Relaxed structures from a DFT study of Hf at the Σ5 (310)[001] symmetric tilt grain boundary in bcc Mo

They can include metastable forms and reference structures, such as a clean host or a free molecule. Learned potentials proposed many of the starting structures, and made any amorphous part.

A periodic cell (HfMo129), relaxed in r2SCAN with the first 15 atoms held:
130
Lattice="7.8769 4.9818 0 -7.8769 4.9818 0 0 0 26.3914" pbc="T T T"
Mo -4.726 4.444 0
Mo -1.575 4.444 0
Mo 1.575 4.444 0
Mo 4.726 4.444 0
Mo 0 9.426 0
Mo -1.998 1.502 1.194
Mo 1.153 1.502 1.194
Mo -3.573 6.484 1.194
Mo -0.422 6.484 1.194
Mo 2.728 6.484 1.194
Mo -1.153 1.502 25.198
Mo 1.998 1.502 25.198
Mo -2.728 6.484 25.198
Mo 0.422 6.484 25.198
Mo 3.573 6.484 25.198
Mo -3.467 3.497 2.11
Mo -0.317 3.497 2.108
Mo 2.833 3.498 2.108
Mo -1.893 8.479 2.107
Mo 1.259 8.479 2.108
Mo -0.335 0.486 3.105
Mo -5.062 5.469 3.105
Mo -1.911 5.468 3.104
Mo 1.24 5.468 3.104
Mo 4.39 5.468 3.107
Mo -1.902 2.496 4.11
Mo 1.248 2.496 4.109
Mo -3.478 7.478 4.11
Mo -0.326 7.479 4.11
Mo 2.825 7.478 4.108
Mo -6.628 4.482 5.092
Mo -3.478 4.48 5.093
Mo -0.326 4.479 5.089
Mo 2.826 4.482 5.092
Mo 5.976 4.481 5.092
Mo -0.327 1.488 6.082
Mo -5.053 6.473 6.085
Mo -1.903 6.47 6.081
Mo 1.248 6.472 6.083
Mo 4.398 6.471 6.086
Mo -5.05 3.49 7.086
Mo -1.9 3.489 7.09
Mo 1.249 3.488 7.09
Mo 4.4 3.488 7.092
Mo -0.327 8.472 7.091
Mo -6.625 5.477 8.089
Mo -3.473 5.476 8.078
Mo -0.324 5.473 8.066
Mo 2.83 5.481 8.088
Mo 5.979 5.484 8.085
Mo -3.476 2.487 9.069
Mo -0.321 2.481 9.057
Mo 2.83 2.479 9.074
Mo -1.903 7.471 9.051
Mo 1.251 7.462 9.066
Mo -5.059 4.481 10.076
Mo -1.903 4.492 10.072
Mo 1.257 4.485 10.068
Mo 4.399 4.507 10.071
Mo -0.331 9.485 10.072
Mo -3.478 6.478 11.038
Mo -0.283 6.477 10.986
Mo -1.893 1.484 11.081
Mo 1.257 1.476 11.075
Mo 2.848 6.468 11.085
Mo -0.351 3.429 11.958
Mo -3.559 3.483 12.005
Mo 2.749 3.487 11.997
Mo 1.145 8.439 12.006
Mo -1.987 8.476 11.983
Mo 0.008 0.526 13.2
Mo -4.744 5.513 13.181
Mo 1.597 5.512 13.21
Mo 4.722 5.508 13.191
Hf -1.574 5.595 13.196
Mo -2.797 3.429 14.435
Mo 0.409 3.48 14.389
Mo 3.582 3.455 14.388
Mo -1.162 8.473 14.412
Mo 1.98 8.467 14.396
Mo -1.256 1.485 15.311
Mo 1.881 1.487 15.308
Mo 3.472 6.458 15.317
Mo -2.865 6.478 15.405
Mo 0.33 6.479 15.353
Mo -4.408 4.488 16.324
Mo -1.248 4.494 16.321
Mo 1.907 4.484 16.316
Mo 5.056 4.505 16.32
Mo 0.326 9.491 16.321
Mo -2.828 2.483 17.334
Mo 0.326 2.489 17.324
Mo 3.476 2.482 17.326
Mo -1.246 7.472 17.341
Mo 1.897 7.463 17.318
Mo -5.978 5.482 18.306
Mo -2.825 5.474 18.328
Mo 0.324 5.478 18.316
Mo 3.476 5.478 18.306
Mo 6.625 5.486 18.309
Mo -4.401 3.489 19.303
Mo -1.251 3.49 19.302
Mo 1.898 3.491 19.306
Mo 5.051 3.491 19.301
Mo 0.325 8.471 19.3
Mo 0.326 1.49 20.306
Mo -4.401 6.473 20.309
Mo -1.25 6.471 20.311
Mo 1.899 6.474 20.308
Mo 5.05 6.471 20.31
Mo -5.974 4.482 21.3
Mo -2.822 4.479 21.304
Mo 0.329 4.48 21.299
Mo 3.479 4.482 21.3
Mo 6.629 4.482 21.3
Mo -1.248 2.496 22.282
Mo 1.903 2.496 22.285
Mo -2.823 7.479 22.282
Mo 0.328 7.478 22.282
Mo 3.479 7.478 22.283
Mo 0.336 0.487 23.285
Mo -4.392 5.468 23.288
Mo -1.241 5.469 23.288
Mo 1.91 5.468 23.287
Mo 5.061 5.468 23.287
Mo -2.834 3.497 24.286
Mo 0.316 3.497 24.284
Mo 3.467 3.497 24.285
Mo -1.258 8.48 24.286
Mo 1.893 8.479 24.285

A periodic cell (HfMo129), relaxed in r2SCAN with the first 15 atoms held:
130
Lattice="7.8769 4.9818 0 -7.8769 4.9818 0 0 0 26.3914" pbc="T T T"
Mo -4.726 4.444 0
Mo -1.575 4.444 0
Mo 1.575 4.444 0
Mo 4.726 4.444 0
Mo 0 9.426 0
Mo -1.998 1.502 1.194
Mo 1.153 1.502 1.194
Mo -3.573 6.484 1.194
Mo -0.422 6.484 1.194
Mo 2.728 6.484 1.194
Mo -1.153 1.502 25.198
Mo 1.998 1.502 25.198
Mo -2.728 6.484 25.198
Mo 0.422 6.484 25.198
Mo 3.573 6.484 25.198
Mo -3.473 3.492 2.107
Mo -0.322 3.493 2.109
Mo 2.829 3.493 2.109
Mo -1.897 8.475 2.109
Mo 1.253 8.475 2.11
Mo -0.342 0.479 3.106
Mo -5.068 5.461 3.102
Mo -1.918 5.461 3.105
Mo 1.233 5.46 3.103
Mo 4.384 5.46 3.107
Mo -1.911 2.485 4.111
Mo 1.24 2.487 4.11
Mo -3.486 7.467 4.112
Mo -0.336 7.467 4.11
Mo 2.816 7.468 4.112
Mo -6.639 4.47 5.097
Mo -3.488 4.466 5.088
Mo -0.335 4.468 5.093
Mo 2.816 4.469 5.096
Mo 5.966 4.468 5.093
Mo -0.34 1.472 6.088
Mo -5.064 6.454 6.08
Mo -1.915 6.455 6.084
Mo 1.234 6.455 6.08
Mo 4.387 6.455 6.088
Mo -5.067 3.468 7.097
Mo -1.916 3.47 7.091
Mo 1.236 3.47 7.096
Mo 4.387 3.469 7.086
Mo -0.342 8.45 7.085
Mo -6.648 5.454 8.092
Mo -3.49 5.456 8.063
Mo -0.334 5.46 8.078
Mo 2.818 5.458 8.093
Mo 5.964 5.458 8.083
Mo -3.489 2.468 9.071
Mo -0.342 2.467 9.07
Mo 2.801 2.461 9.059
Mo -1.915 7.446 9.075
Mo 1.239 7.435 9.063
Mo -5.06 4.473 10.072
Mo -1.917 4.455 10.068
Mo 1.22 4.469 10.079
Mo 4.351 4.473 10.055
Mo -0.332 9.454 10.051
Mo -3.519 6.376 11.007
Mo -1.901 1.448 11.071
Mo 1.241 1.459 11.073
Mo -0.301 6.405 11.05
Mo 2.831 6.447 11.08
Mo -0.436 3.438 12.007
Mo -3.571 3.468 12.009
Mo 2.685 3.46 12.019
Mo 1.157 8.448 11.997
Hf -2.047 8.361 12.098
Mo 0.014 0.532 13.192
Mo -4.695 5.538 13.198
Mo -1.529 5.486 13.207
Mo 1.59 5.521 13.204
Mo 4.706 5.608 13.266
Mo -2.729 3.505 14.408
Mo 0.418 3.492 14.405
Mo 3.567 3.528 14.408
Mo 2.011 8.486 14.392
Mo -1.114 8.513 14.51
Mo -1.245 1.522 15.325
Mo 1.906 1.51 15.312
Mo -2.814 6.501 15.299
Mo 0.342 6.487 15.326
Mo 3.482 6.5 15.333
Mo -4.382 4.526 16.316
Mo -1.229 4.524 16.32
Mo 1.917 4.518 16.32
Mo 5.064 4.523 16.337
Mo 0.352 9.505 16.331
Mo -2.809 2.514 17.331
Mo 0.342 2.507 17.325
Mo 3.494 2.508 17.322
Mo -1.237 7.485 17.344
Mo 1.915 7.492 17.331
Mo -5.957 5.507 18.312
Mo -2.809 5.507 18.305
Mo 0.339 5.501 18.313
Mo 3.489 5.502 18.313
Mo 6.64 5.505 18.315
Mo -4.389 3.509 19.302
Mo -1.238 3.51 19.301
Mo 1.912 3.509 19.301
Mo 5.063 3.508 19.305
Mo 0.338 8.491 19.302
Mo 0.335 1.507 20.31
Mo -4.392 6.488 20.307
Mo -1.24 6.487 20.313
Mo 1.912 6.489 20.309
Mo 5.061 6.489 20.311
Mo -5.964 4.495 21.301
Mo -2.814 4.495 21.298
Mo 0.336 4.495 21.3
Mo 3.487 4.494 21.301
Mo 6.639 4.494 21.301
Mo -1.241 2.508 22.283
Mo 1.91 2.508 22.282
Mo -2.816 7.489 22.283
Mo 0.335 7.49 22.283
Mo 3.485 7.489 22.283
Mo 0.34 0.495 23.286
Mo -4.387 5.477 23.285
Mo -1.236 5.477 23.287
Mo 1.915 5.477 23.286
Mo 5.066 5.477 23.287
Mo -2.832 3.502 24.284
Mo 0.319 3.502 24.285
Mo 3.47 3.502 24.285
Mo -1.257 8.484 24.286
Mo 1.894 8.484 24.285

A periodic cell (HfMo129), relaxed in r2SCAN with the first 15 atoms held:
130
Lattice="7.8769 4.9818 0 -7.8769 4.9818 0 0 0 26.3914" pbc="T T T"
Mo -4.726 4.444 0
Mo -1.575 4.444 0
Mo 1.575 4.444 0
Mo 4.726 4.444 0
Mo 0 9.426 0
Mo -1.998 1.502 1.194
Mo 1.153 1.502 1.194
Mo -3.573 6.484 1.194
Mo -0.422 6.484 1.194
Mo 2.728 6.484 1.194
Mo -1.153 1.502 25.198
Mo 1.998 1.502 25.198
Mo -2.728 6.484 25.198
Mo 0.422 6.484 25.198
Mo 3.573 6.484 25.198
Mo -3.471 3.499 2.111
Mo -0.321 3.497 2.11
Mo 2.83 3.499 2.111
Mo -1.895 8.48 2.111
Mo 1.256 8.48 2.111
Mo -0.339 0.488 3.107
Mo -5.066 5.472 3.11
Mo -1.916 5.47 3.107
Mo 1.237 5.47 3.108
Mo 4.389 5.471 3.11
Mo -1.908 2.498 4.116
Mo 1.243 2.498 4.115
Mo -3.481 7.48 4.112
Mo -0.333 7.481 4.109
Mo 2.816 7.48 4.111
Mo -6.636 4.482 5.092
Mo -3.484 4.482 5.101
Mo -0.332 4.484 5.096
Mo 2.819 4.484 5.102
Mo 5.97 4.481 5.093
Mo -0.334 1.494 6.085
Mo -5.062 6.473 6.095
Mo -1.91 6.473 6.082
Mo 1.242 6.474 6.084
Mo 4.394 6.471 6.095
Mo -5.057 3.487 7.093
Mo -1.909 3.502 7.098
Mo 1.239 3.503 7.098
Mo 4.386 3.488 7.096
Mo -0.335 8.47 7.09
Mo -6.608 5.501 8.064
Mo -3.473 5.487 8.093
Mo -0.332 5.48 8.088
Mo 2.809 5.486 8.098
Mo 5.94 5.503 8.064
Mo -3.483 2.492 9.079
Mo -0.337 2.492 9.08
Mo 2.808 2.493 9.081
Mo -1.936 7.436 9.06
Mo 1.266 7.44 9.064
Mo -5.06 4.49 10.086
Mo -1.911 4.494 10.086
Mo 1.232 4.494 10.086
Mo 4.381 4.49 10.095
Hf -0.34 9.481 10.098
Mo -1.93 1.523 11.123
Mo 1.277 1.511 11.116
Mo -3.475 6.448 11.081
Mo -0.331 6.46 11.087
Mo 2.819 6.457 11.089
Mo -3.567 3.478 12.002
Mo -0.417 3.488 12.009
Mo 2.715 3.471 12.013
Mo -2.064 8.42 12.061
Mo 1.178 8.423 12.059
Mo -0.005 0.524 13.199
Mo -4.714 5.513 13.212
Mo -1.566 5.508 13.205
Mo 1.575 5.507 13.208
Mo 4.707 5.511 13.212
Mo -2.725 3.467 14.397
Mo 0.428 3.464 14.398
Mo 3.575 3.47 14.403
Mo 2.002 8.449 14.408
Mo -1.154 8.457 14.409
Mo -1.257 1.476 15.315
Mo 1.898 1.472 15.315
Mo -2.828 6.457 15.316
Mo 0.322 6.455 15.319
Mo 3.472 6.454 15.324
Mo -4.382 4.487 16.318
Mo -1.236 4.485 16.312
Mo 1.913 4.485 16.316
Mo 5.066 4.488 16.319
Mo 0.341 9.469 16.315
Mo -2.817 2.478 17.321
Mo 0.332 2.478 17.32
Mo 3.483 2.478 17.321
Mo -1.243 7.459 17.322
Mo 1.908 7.46 17.324
Mo -5.967 5.476 18.306
Mo -2.817 5.476 18.304
Mo 0.333 5.475 18.306
Mo 3.484 5.476 18.308
Mo 6.635 5.476 18.306
Mo -4.394 3.485 19.297
Mo -1.243 3.486 19.295
Mo 1.908 3.485 19.297
Mo 5.058 3.485 19.297
Mo 0.332 8.467 19.296
Mo 0.332 1.486 20.305
Mo -4.394 6.468 20.304
Mo -1.243 6.468 20.305
Mo 1.908 6.468 20.305
Mo 5.058 6.468 20.304
Mo -5.967 4.478 21.296
Mo -2.817 4.478 21.296
Mo 0.334 4.478 21.297
Mo 3.485 4.478 21.297
Mo 6.636 4.478 21.297
Mo -1.243 2.494 22.279
Mo 1.908 2.494 22.279
Mo -2.818 7.476 22.279
Mo 0.332 7.476 22.279
Mo 3.483 7.476 22.279
Mo 0.338 0.485 23.285
Mo -4.388 5.468 23.284
Mo -1.237 5.468 23.284
Mo 1.914 5.467 23.285
Mo 5.065 5.468 23.284
Mo -2.832 3.497 24.283
Mo 0.319 3.496 24.283
Mo 3.47 3.497 24.283
Mo -1.256 8.479 24.284
Mo 1.894 8.479 24.284

A periodic cell (HfMo129), relaxed in r2SCAN with the first 15 atoms held:
130
Lattice="7.8769 4.9818 0 -7.8769 4.9818 0 0 0 26.3914" pbc="T T T"
Mo -4.726 4.444 0
Mo -1.575 4.444 0
Mo 1.575 4.444 0
Mo 4.726 4.444 0
Mo 0 9.426 0
Mo -1.998 1.502 1.194
Mo 1.153 1.502 1.194
Mo -3.573 6.484 1.194
Mo -0.422 6.484 1.194
Mo 2.728 6.484 1.194
Mo -1.153 1.502 25.198
Mo 1.998 1.502 25.198
Mo -2.728 6.484 25.198
Mo 0.422 6.484 25.198
Mo 3.573 6.484 25.198
Mo -3.468 3.501 2.11
Mo -0.318 3.5 2.108
Mo 2.833 3.5 2.112
Mo -1.893 8.482 2.111
Mo 1.258 8.482 2.106
Mo -0.337 0.492 3.108
Mo -5.063 5.473 3.107
Mo -1.912 5.473 3.108
Mo 1.239 5.474 3.107
Mo 4.389 5.473 3.107
Mo -1.901 2.503 4.11
Mo 1.251 2.504 4.114
Mo -3.478 7.485 4.112
Mo -0.329 7.486 4.114
Mo 2.823 7.485 4.111
Mo -6.625 4.489 5.092
Mo -3.477 4.491 5.094
Mo -0.328 4.489 5.093
Mo 2.825 4.489 5.097
Mo 5.975 4.489 5.097
Mo -0.327 1.499 6.091
Mo -5.052 6.48 6.082
Mo -1.902 6.481 6.084
Mo 1.248 6.481 6.09
Mo 4.398 6.482 6.084
Mo -5.054 3.501 7.089
Mo -1.9 3.502 7.085
Mo 1.253 3.499 7.101
Mo 4.399 3.502 7.093
Mo -0.329 8.481 7.099
Mo -6.625 5.491 8.086
Mo -3.471 5.497 8.098
Mo -0.318 5.491 8.085
Mo 2.83 5.499 8.087
Mo 5.978 5.501 8.085
Mo -3.476 2.494 9.065
Mo -0.336 2.504 9.07
Mo 2.807 2.512 9.055
Mo -1.877 7.494 9.055
Mo 1.259 7.483 9.072
Mo -5.072 4.483 10.062
Mo -1.884 4.477 10.058
Mo 1.248 4.511 10.081
Mo 4.402 4.508 10.085
Mo -0.321 9.498 10.074
Mo -1.894 1.504 11.066
Mo 1.255 1.495 11.087
Mo -0.309 6.481 11.093
Mo 2.838 6.474 11.072
Hf -3.457 6.486 11.164
Mo -3.559 3.463 12.003
Mo -0.421 3.475 12
Mo 2.694 3.542 12.019
Mo 1.182 8.46 12
Mo -1.915 8.565 12.013
Mo -0.031 0.526 13.184
Mo -1.53 5.464 13.233
Mo 1.591 5.545 13.213
Mo 4.723 5.545 13.211
Mo -4.789 5.426 13.27
Mo -2.733 3.444 14.4
Mo 0.42 3.463 14.392
Mo 3.576 3.459 14.376
Mo -1.143 8.428 14.406
Mo 1.985 8.423 14.415
Mo -1.262 1.46 15.325
Mo 1.88 1.46 15.32
Mo -2.841 6.439 15.298
Mo 0.311 6.437 15.335
Mo 3.463 6.44 15.331
Mo -4.394 4.473 16.325
Mo -1.247 4.474 16.317
Mo 1.905 4.47 16.313
Mo 5.057 4.471 16.311
Mo 0.326 9.457 16.325
Mo -2.828 2.465 17.325
Mo 0.323 2.469 17.321
Mo 3.474 2.467 17.313
Mo -1.258 7.447 17.324
Mo 1.896 7.447 17.331
Mo -5.977 5.466 18.306
Mo -2.826 5.466 18.302
Mo 0.324 5.464 18.31
Mo 3.477 5.462 18.307
Mo 6.626 5.464 18.309
Mo -4.402 3.475 19.3
Mo -1.251 3.476 19.297
Mo 1.901 3.475 19.295
Mo 5.051 3.476 19.295
Mo 0.323 8.457 19.299
Mo 0.325 1.478 20.305
Mo -4.401 6.46 20.303
Mo -1.25 6.459 20.306
Mo 1.901 6.459 20.307
Mo 5.052 6.46 20.306
Mo -5.974 4.471 21.298
Mo -2.823 4.472 21.297
Mo 0.328 4.47 21.298
Mo 3.479 4.471 21.298
Mo 6.63 4.471 21.298
Mo -1.247 2.488 22.279
Mo 1.904 2.488 22.279
Mo -2.823 7.47 22.28
Mo 0.328 7.47 22.279
Mo 3.479 7.47 22.28
Mo 0.335 0.481 23.285
Mo -4.391 5.463 23.285
Mo -1.24 5.463 23.286
Mo 1.911 5.463 23.286
Mo 5.061 5.463 23.286
Mo -2.833 3.494 24.284
Mo 0.318 3.494 24.284
Mo 3.469 3.494 24.284
Mo -1.258 8.476 24.284
Mo 1.893 8.476 24.284

A slab (HfMo129), relaxed in r2SCAN with the first 15 atoms held:
130
Lattice="7.8769 4.9818 0 -7.8769 4.9818 0 0 0 37.72" pbc="T T F"
Mo -1.161 1.522 17.173
Mo 1.989 1.522 17.173
Mo -2.737 6.504 17.173
Mo 0.414 6.504 17.173
Mo 3.565 6.504 17.173
Mo -4.721 4.457 18.357
Mo -1.57 4.457 18.357
Mo 1.581 4.457 18.357
Mo 4.732 4.457 18.357
Mo 0.005 9.439 18.357
Mo -1.973 1.498 19.564
Mo 1.178 1.498 19.564
Mo -3.548 6.48 19.564
Mo -0.397 6.48 19.564
Mo 2.754 6.48 19.564
Mo -2.816 3.403 6.493
Mo 0.335 3.404 6.492
Mo 3.486 3.403 6.493
Mo -1.24 8.385 6.493
Mo 1.911 8.385 6.493
Mo -1.244 1.567 7.282
Mo 1.907 1.567 7.282
Mo -2.819 6.549 7.282
Mo 0.332 6.549 7.282
Mo 3.482 6.549 7.282
Mo -4.396 4.501 8.245
Mo -1.245 4.501 8.245
Mo 1.905 4.502 8.245
Mo 5.056 4.501 8.245
Mo 0.33 9.483 8.245
Mo -2.818 2.495 9.289
Mo 0.332 2.495 9.289
Mo 3.483 2.495 9.289
Mo -1.243 7.477 9.289
Mo 1.908 7.477 9.289
Mo -5.971 5.484 10.256
Mo -2.82 5.484 10.256
Mo 0.331 5.484 10.256
Mo 3.482 5.484 10.256
Mo 6.633 5.484 10.256
Mo -4.394 3.502 11.27
Mo -1.243 3.502 11.27
Mo 1.908 3.502 11.27
Mo 5.059 3.502 11.27
Mo 0.333 8.484 11.27
Mo 0.325 1.513 12.264
Mo -4.401 6.494 12.264
Mo -1.25 6.495 12.264
Mo 1.901 6.495 12.265
Mo 5.052 6.495 12.265
Mo -5.977 4.504 13.257
Mo -2.826 4.504 13.257
Mo 0.324 4.504 13.257
Mo 3.475 4.504 13.257
Mo 6.626 4.504 13.257
Mo -1.249 2.518 14.248
Mo 1.902 2.518 14.248
Mo -2.825 7.5 14.249
Mo 0.326 7.5 14.248
Mo 3.477 7.5 14.248
Mo 0.331 0.509 15.247
Mo -4.396 5.491 15.247
Mo -1.245 5.491 15.247
Mo 1.906 5.491 15.247
Mo 5.056 5.491 15.247
Mo -2.839 3.519 16.25
Mo 0.312 3.519 16.248
Mo 3.463 3.519 16.248
Mo -1.263 8.501 16.248
Mo 1.888 8.501 16.249
Mo -3.46 3.492 20.47
Mo -0.308 3.492 20.47
Mo 2.842 3.493 20.468
Mo -1.884 8.474 20.465
Mo 1.267 8.475 20.468
Mo -0.324 0.478 21.473
Mo -5.05 5.462 21.474
Mo -1.9 5.461 21.473
Mo 1.252 5.461 21.474
Mo 4.402 5.461 21.474
Mo -1.895 2.491 22.487
Mo 1.254 2.491 22.481
Mo -3.471 7.473 22.487
Mo -0.319 7.473 22.487
Mo 2.833 7.473 22.482
Mo -6.618 4.477 23.463
Mo -3.467 4.476 23.463
Mo -0.319 4.476 23.463
Mo 2.833 4.477 23.463
Mo 5.984 4.476 23.46
Mo -0.319 1.485 24.457
Mo -5.043 6.467 24.464
Mo -1.895 6.469 24.457
Mo 1.252 6.468 24.463
Mo 4.405 6.467 24.458
Mo -5.05 3.481 25.457
Mo -1.903 3.489 25.475
Mo 1.243 3.481 25.457
Mo 4.398 3.484 25.465
Mo -0.328 8.465 25.465
Mo -3.476 5.467 26.447
Mo -0.331 5.467 26.447
Mo -6.629 5.47 26.459
Mo 2.822 5.469 26.459
Mo 5.973 5.473 26.452
Mo -3.478 2.472 27.455
Mo -0.323 2.472 27.454
Mo 2.83 2.464 27.464
Mo 1.246 7.446 27.463
Mo -1.901 7.454 27.45
Mo -5.049 4.452 28.424
Mo 1.248 4.453 28.424
Mo 4.397 4.481 28.429
Mo -0.321 9.463 28.429
Mo -1.901 4.484 28.491
Mo -3.493 6.487 29.442
Mo -0.312 6.487 29.442
Mo -1.901 1.495 29.484
Mo 1.231 1.498 29.479
Mo 2.841 6.48 29.478
Mo -3.501 3.498 30.416
Mo -0.314 3.499 30.416
Mo -1.907 8.517 30.416
Mo 2.831 3.536 30.451
Mo 1.233 8.517 30.451
Mo -0.323 0.385 31.238
Mo -5.04 5.343 31.217
Mo 1.232 5.344 31.216
Mo 4.392 5.368 31.238
Hf -1.903 5.543 31.496

A slab (HfMo129), relaxed in r2SCAN with the first 15 atoms held:
130
Lattice="7.8769 4.9818 0 -7.8769 4.9818 0 0 0 37.72" pbc="T T F"
Mo -1.161 1.522 17.173
Mo 1.989 1.522 17.173
Mo -2.737 6.504 17.173
Mo 0.414 6.504 17.173
Mo 3.565 6.504 17.173
Mo -4.721 4.457 18.357
Mo -1.57 4.457 18.357
Mo 1.581 4.457 18.357
Mo 4.732 4.457 18.357
Mo 0.005 9.439 18.357
Mo -1.973 1.498 19.564
Mo 1.178 1.498 19.564
Mo -3.548 6.48 19.564
Mo -0.397 6.48 19.564
Mo 2.754 6.48 19.564
Mo -2.823 3.407 6.493
Mo 0.328 3.407 6.493
Mo 3.479 3.407 6.493
Mo -1.247 8.389 6.493
Mo 1.903 8.389 6.493
Mo -1.251 1.571 7.282
Mo 1.9 1.571 7.282
Mo -2.826 6.553 7.282
Mo 0.325 6.553 7.282
Mo 3.475 6.553 7.282
Mo -4.403 4.505 8.246
Mo -1.252 4.505 8.246
Mo 1.899 4.505 8.246
Mo 5.05 4.505 8.246
Mo 0.323 9.487 8.246
Mo -2.824 2.498 9.29
Mo 0.326 2.498 9.29
Mo 3.477 2.498 9.29
Mo -1.249 7.48 9.29
Mo 1.902 7.48 9.29
Mo -5.976 5.487 10.257
Mo -2.826 5.487 10.257
Mo 0.325 5.487 10.256
Mo 3.476 5.487 10.257
Mo 6.627 5.487 10.256
Mo -4.399 3.505 11.27
Mo -1.248 3.505 11.27
Mo 1.903 3.505 11.27
Mo 5.054 3.505 11.27
Mo 0.327 8.487 11.27
Mo 0.321 1.515 12.265
Mo -4.405 6.497 12.265
Mo -1.254 6.497 12.265
Mo 1.896 6.497 12.265
Mo 5.047 6.497 12.265
Mo -5.981 4.506 13.257
Mo -2.83 4.506 13.257
Mo 0.32 4.505 13.257
Mo 3.471 4.506 13.257
Mo 6.622 4.506 13.257
Mo -1.252 2.519 14.248
Mo 1.899 2.52 14.249
Mo -2.828 7.501 14.248
Mo 0.323 7.501 14.248
Mo 3.474 7.501 14.248
Mo 0.328 0.511 15.247
Mo -4.398 5.493 15.247
Mo -1.247 5.493 15.247
Mo 1.903 5.492 15.247
Mo 5.054 5.492 15.247
Mo -2.84 3.519 16.249
Mo 0.31 3.52 16.249
Mo 3.461 3.52 16.249
Mo -1.264 8.502 16.249
Mo 1.886 8.501 16.249
Mo -3.456 3.493 20.469
Mo -0.305 3.493 20.469
Mo 2.845 3.494 20.469
Mo -1.881 8.475 20.465
Mo 1.269 8.476 20.47
Mo -0.32 0.48 21.477
Mo -5.046 5.462 21.469
Mo -1.895 5.463 21.474
Mo 1.256 5.462 21.469
Mo 4.406 5.462 21.477
Mo -1.889 2.493 22.484
Mo 1.263 2.495 22.483
Mo -3.463 7.474 22.487
Mo -0.313 7.474 22.487
Mo 2.837 7.476 22.483
Mo -6.612 4.482 23.465
Mo -3.46 4.477 23.462
Mo -0.309 4.477 23.462
Mo 2.843 4.481 23.465
Mo 5.993 4.479 23.459
Mo -0.312 1.487 24.465
Mo -5.034 6.469 24.452
Mo -1.886 6.472 24.464
Mo 1.262 6.469 24.451
Mo 4.418 6.469 24.465
Mo -5.045 3.483 25.461
Mo -1.893 3.486 25.458
Mo 1.259 3.484 25.462
Mo 4.411 3.485 25.465
Mo -0.319 8.466 25.465
Mo -3.467 5.476 26.446
Mo -0.315 5.476 26.446
Mo -6.625 5.471 26.46
Mo 2.843 5.471 26.46
Mo 5.986 5.47 26.453
Mo 2.845 2.474 27.443
Mo 1.258 7.455 27.443
Mo -3.461 2.479 27.46
Mo -0.312 2.478 27.459
Mo -1.886 7.474 27.491
Mo -5.032 4.47 28.427
Mo -1.886 4.463 28.424
Mo 1.259 4.469 28.427
Mo 4.402 4.477 28.442
Mo -0.299 9.458 28.442
Mo -3.483 6.449 29.448
Mo -1.888 1.452 29.495
Mo 1.27 1.509 29.462
Mo -0.291 6.449 29.45
Mo 2.833 6.491 29.461
Mo 2.836 3.57 30.42
Mo 1.26 8.553 30.422
Mo -3.472 3.531 30.453
Mo -0.308 3.531 30.455
Hf -1.89 8.444 30.672
Mo -1.886 5.287 31.246
Mo -4.983 5.374 31.236
Mo 1.212 5.37 31.237
Mo -0.163 0.582 31.251
Mo 4.266 5.571 31.25
